Relaxed structures: P63/mmc Zr(10-10) on Pbcn CaNb2O6(110)

5 cells of Zr(10-10) on 1 of CaNb2O6(110), with [0001] along [001]; the film is strained by +1.3% and −0.9% in the plane and +0.1% along its normal. The learned potential PET-MAD placed the film on the substrate, for up to three pairs of terminations. DFT then relaxed up to 6 Å on each side of the interface, with the rest of the substrate held and the rest of the film rigid, and the same atoms of each slab alone.

The interface (Ca16Nb32O96Zr50), relaxed in r2SCAN+rVV10:
194
Lattice="5.2063 0 0 0 16.0419 0 0 0 48" pbc="T T F"
O 2.836 6.628 6.763
O 4.968 14.653 6.768
O 2.115 3.981 7.728
O 0.492 12.005 7.724
O 2.981 1.198 7.766
Nb 3.407 5.324 7.829
O 4.828 9.22 7.768
Nb 4.403 13.344 7.833
Ca 1.301 7.726 8.09
Ca 1.301 15.747 8.093
O 0.021 5.855 8.333
O 2.584 13.878 8.339
O 4.548 3.49 8.878
O 3.265 11.512 8.874
Nb 3.544 1.841 9.302
Nb 4.265 9.862 9.304
O 2.513 5.886 9.401
O 0.092 13.904 9.405
Nb 0.984 4.408 9.468
Nb 1.621 12.429 9.47
O 5.121 0.772 9.588
O 2.688 8.793 9.586
O 1.928 2.832 10.131
O 0.677 10.855 10.129
O 2.49 0.375 10.32
O 0.11 8.398 10.325
Ca 3.863 14.661 11.05
O 0.508 5.133 11.055
Ca 3.946 6.64 11.05
O 2.099 13.151 11.057
Nb 1.017 1.117 11.359
Nb 1.586 9.139 11.359
O 4.535 2.263 11.53
O 3.275 10.287 11.527
O 2.115 7.614 12.119
O 0.489 15.632 12.118
O 3.11 4.738 12.217
O 4.7 12.759 12.219
O 1.956 2.015 12.798
O 0.647 10.036 12.798
Nb 3.644 3.204 12.95
Nb 4.165 11.225 12.95
O 4.716 7.201 13.14
O 3.093 15.222 13.14
Ca 1.302 5.694 13.361
Ca 1.302 13.715 13.361
O 5.147 3.885 13.944
O 2.663 11.906 13.944
O 4.56 1.45 14.276
O 3.25 9.47 14.276
O 2.544 3.606 14.672
Nb 4.165 7.821 14.718
O 0.059 11.627 14.672
Nb 3.644 15.842 14.718
Nb 1.041 2.435 14.957
O 2.663 6.651 15.003
Nb 1.562 10.456 14.957
O 5.147 14.672 15.003
O 1.956 0.786 15.399
O 0.647 8.807 15.399
O 0.059 6.372 15.731
O 2.544 14.393 15.731
Ca 3.905 4.563 16.314
Ca 3.905 12.584 16.314
O 0.49 3.055 16.535
O 2.113 11.076 16.535
Nb 1.562 7.053 16.725
Nb 1.041 15.074 16.725
O 4.56 0.221 16.877
O 3.25 8.241 16.877
O 3.093 2.668 17.547
O 2.113 5.537 17.485
O 4.716 10.689 17.547
O 0.49 13.558 17.485
O 0.647 7.985 18.155
O 1.956 16.006 18.155
Nb 3.644 1.152 18.307
Nb 4.165 9.173 18.307
O 4.716 5.15 18.497
O 3.093 13.171 18.497
Ca 1.302 3.642 18.718
Ca 1.302 11.663 18.718
O 5.147 1.833 19.301
O 2.663 9.854 19.301
O 3.25 7.419 19.633
O 4.56 15.44 19.633
O 2.544 1.555 20.029
O 0.059 9.576 20.029
Nb 4.165 5.77 20.076
Nb 3.644 13.791 20.076
Nb 1.041 0.384 20.314
Nb 1.562 8.405 20.314
O 2.663 4.599 20.36
O 5.147 12.62 20.36
O 0.647 6.756 20.756
O 1.956 14.777 20.756
O 0.059 4.321 21.088
O 2.544 12.342 21.088
Ca 3.905 2.512 21.671
Ca 3.905 10.533 21.671
O 0.49 1.004 21.892
O 2.113 9.025 21.892
Nb 1.562 5.002 22.082
Nb 1.041 13.023 22.082
O 3.25 6.19 22.234
O 4.56 14.211 22.234
O 2.136 3.486 22.826
O 4.768 8.652 22.776
O 0.469 11.501 22.834
O 3.106 0.589 22.996
O 0.715 5.951 23.537
O 1.997 13.891 23.465
Nb 4.235 7.152 23.579
Nb 3.581 15.034 23.691
Ca 1.291 1.556 24.039
O 4.799 3.092 24.037
Ca 1.25 9.674 24.048
O 3.093 11.04 24.132
O 2.846 7.981 24.634
O 4.98 15.867 24.824
O 3.367 5.531 24.931
O 4.517 13.459 24.925
O 0.281 7.695 25.231
Nb 4.143 3.834 25.544
O 2.258 15.469 25.471
Nb 1.696 6.44 25.618
Nb 3.677 11.826 25.646
O 2.59 2.736 25.679
O 0.004 10.652 25.901
Nb 0.717 14.457 26.067
O 0.733 4.927 26.235
O 1.955 12.842 26.27
Ca 3.686 0.837 26.434
Ca 4.069 8.673 26.532
O 5.04 2.625 26.915
O 2.838 10.487 27.127
O 2.418 7.12 27.195
O 4.718 12.814 27.324
O 5.162 15.409 27.53
Nb 1.589 3.412 27.632
O 3.308 4.536 27.55
Nb 1.068 11.509 27.669
O 2.654 1.666 28.316
O 0.456 9.671 28.666
Zr 3.293 6.171 28.923
Zr 4.165 3.132 29.048
Zr 3.531 9.993 29.177
Zr 3.874 12.914 29.213
Zr 4.046 16.014 29.343
Zr 0.81 8.008 29.963
Zr 1.503 1.653 30.152
Zr 1.093 4.789 30.275
Zr 1.286 14.427 30.254
Zr 0.975 11.234 30.353
Zr 3.552 8.027 31.74
Zr 3.911 1.653 32.038
Zr 3.715 4.831 31.967
Zr 3.824 14.465 32.024
Zr 3.621 11.285 32.08
Zr 1.202 0.018 32.965
Zr 1.172 3.236 33.005
Zr 1.09 6.466 32.951
Zr 1.077 9.585 32.954
Zr 1.181 12.906 33.025
Zr 3.759 0.023 34.81
Zr 3.759 3.232 34.81
Zr 3.759 6.44 34.81
Zr 3.759 9.649 34.81
Zr 3.759 12.857 34.81
Zr 1.156 1.629 35.751
Zr 1.156 4.838 35.751
Zr 1.156 8.046 35.751
Zr 1.156 11.255 35.751
Zr 1.156 14.463 35.751
Zr 3.755 1.625 37.6
Zr 3.755 4.833 37.6
Zr 3.755 8.042 37.6
Zr 3.755 11.25 37.6
Zr 3.755 14.458 37.6
Zr 1.152 0.022 38.518
Zr 1.152 3.231 38.518
Zr 1.152 6.439 38.518
Zr 1.152 9.647 38.518
Zr 1.152 12.856 38.518
Zr 3.757 0.013 40.305
Zr 3.757 3.222 40.305
Zr 3.757 6.43 40.305
Zr 3.757 9.639 40.305
Zr 3.757 12.847 40.305
Zr 1.151 1.624 41.194
Zr 1.151 4.832 41.194
Zr 1.151 8.041 41.194
Zr 1.151 11.249 41.194
Zr 1.151 14.457 41.194

The strained slab of P63/mmc Zr(10-10) alone (Zr50), relaxed in r2SCAN+rVV10:
50
Lattice="5.2063 0 0 0 16.0419 0 0 0 25.6" pbc="T T F"
Zr 3.74 0.053 6.848
Zr 3.739 6.466 6.845
Zr 3.742 12.882 6.846
Zr 3.735 3.26 6.851
Zr 3.735 9.679 6.852
Zr 1.14 1.656 7.742
Zr 1.138 4.865 7.742
Zr 1.139 8.072 7.743
Zr 1.139 11.283 7.741
Zr 1.137 14.489 7.743
Zr 3.744 1.655 9.522
Zr 3.743 4.864 9.522
Zr 3.743 8.071 9.521
Zr 3.743 11.281 9.522
Zr 3.741 14.489 9.52
Zr 1.14 0.051 10.495
Zr 1.141 3.26 10.494
Zr 1.141 6.468 10.496
Zr 1.141 9.676 10.494
Zr 1.139 12.886 10.496
Zr 3.746 0.051 12.33
Zr 3.746 3.26 12.33
Zr 3.746 6.468 12.33
Zr 3.746 9.677 12.33
Zr 3.746 12.885 12.33
Zr 1.142 1.657 13.271
Zr 1.142 4.866 13.271
Zr 1.142 8.074 13.271
Zr 1.142 11.283 13.271
Zr 1.142 14.491 13.271
Zr 3.741 1.653 15.12
Zr 3.741 4.861 15.12
Zr 3.741 8.07 15.12
Zr 3.741 11.278 15.12
Zr 3.741 14.486 15.12
Zr 1.138 0.05 16.038
Zr 1.138 3.259 16.038
Zr 1.138 6.467 16.038
Zr 1.138 9.675 16.038
Zr 1.138 12.884 16.038
Zr 3.743 0.041 17.825
Zr 3.743 3.25 17.825
Zr 3.743 6.458 17.825
Zr 3.743 9.667 17.825
Zr 3.743 12.875 17.825
Zr 1.137 1.652 18.714
Zr 1.137 4.86 18.714
Zr 1.137 8.069 18.714
Zr 1.137 11.277 18.714
Zr 1.137 14.485 18.714
